Relaxed structures: CsAgTeS3

Films of CsAgTeS3 with (001) faces were cut to different thicknesses. Each has the bulk's composition, and bare surfaces. The in-plane lattice was held at the bulk's, and all atoms relaxed.

The (001) surface of CsAgTeS3 (P21/c), 4.1 Å film, relaxed in PBEsol:
12
Lattice="7.7887 0 0 0 10.7034 0 0 0 16.7753" pbc="T T F"
S 4.014 3.755 5.662
Te 3.773 5.808 6.821
Ag 2.783 2.3 7.005
S 1.02 5.304 7.807
Cs 6.529 2.541 7.854
S 1.885 0.623 8.314
S 3.606 10.08 8.461
Cs 6.752 8.162 8.921
S 4.471 5.399 8.969
Ag 2.709 8.404 9.77
Te 1.719 4.895 9.954
S 1.478 6.949 11.113

The (001) surface of CsAgTeS3 (P21/c), 8.2 Å film, relaxed in PBEsol:
24
Lattice="7.7887 0 0 0 10.7034 0 0 0 20.8518" pbc="T T F"
S 3.726 3.302 5.92
Te 2.989 5.442 6.603
Ag 2.402 1.916 7.237
S 0.872 5.126 7.52
Cs 7.034 8.188 7.611
S 1.144 0.31 8.359
S 4.465 5.886 8.443
Cs 6.167 2.721 8.54
Ag 3.478 7.936 9.304
S 4.656 10.06 9.45
Te 2.572 0.153 10.326
S 1.235 7.829 10.362
S 3.108 2.478 10.49
Te 1.771 5.504 10.526
S 7.475 4.708 11.402
Ag 0.865 2.584 11.547
Cs 5.965 8.073 12.312
S 7.667 0.534 12.409
S 3.199 5.662 12.493
Cs 5.098 2.836 13.24
S 3.471 10.478 13.332
Ag 1.941 7.268 13.614
Te 1.354 0.091 14.249
S 0.617 8.654 14.932

The (001) surface of CsAgTeS3 (P21/c), 12.2 Å film, relaxed in PBEsol:
36
Lattice="7.7887 0 0 0 10.7034 0 0 0 24.9283" pbc="T T F"
Te 3.272 5.369 5.912
S 2.901 3.089 5.988
Cs 7.096 8.339 7.498
S 4.55 5.908 7.815
S 1.296 0.31 8.102
Ag 1.876 2.615 8.115
S 0.879 4.831 8.242
Ag 3.515 7.802 8.89
Cs 6.126 2.338 9.074
S 4.484 9.976 9.374
S 1.366 7.755 10.233
Te 1.59 5.355 10.434
S 2.713 2.319 10.463
Te 2.34 10.594 10.463
S 7.505 4.838 11.807
Cs 6.01 8.194 11.867
S 7.664 0.422 12.03
Ag 0.862 2.669 12.261
Ag 2.333 8.034 12.668
S 3.319 10.281 12.899
Cs 4.973 2.509 13.062
S 3.478 5.866 13.121
Te 0.854 0.109 14.465
Te 1.604 5.348 14.495
S 0.481 8.384 14.465
S 1.829 2.949 14.696
S 6.499 0.727 15.555
Cs 4.857 8.365 15.855
Ag 7.468 2.901 16.038
S 2.316 5.873 16.686
Ag 1.318 8.089 16.814
S 1.898 10.394 16.826
S 6.434 4.795 17.113
Cs 3.887 2.364 17.431
S 0.293 7.614 18.94
Te 7.711 5.334 19.016
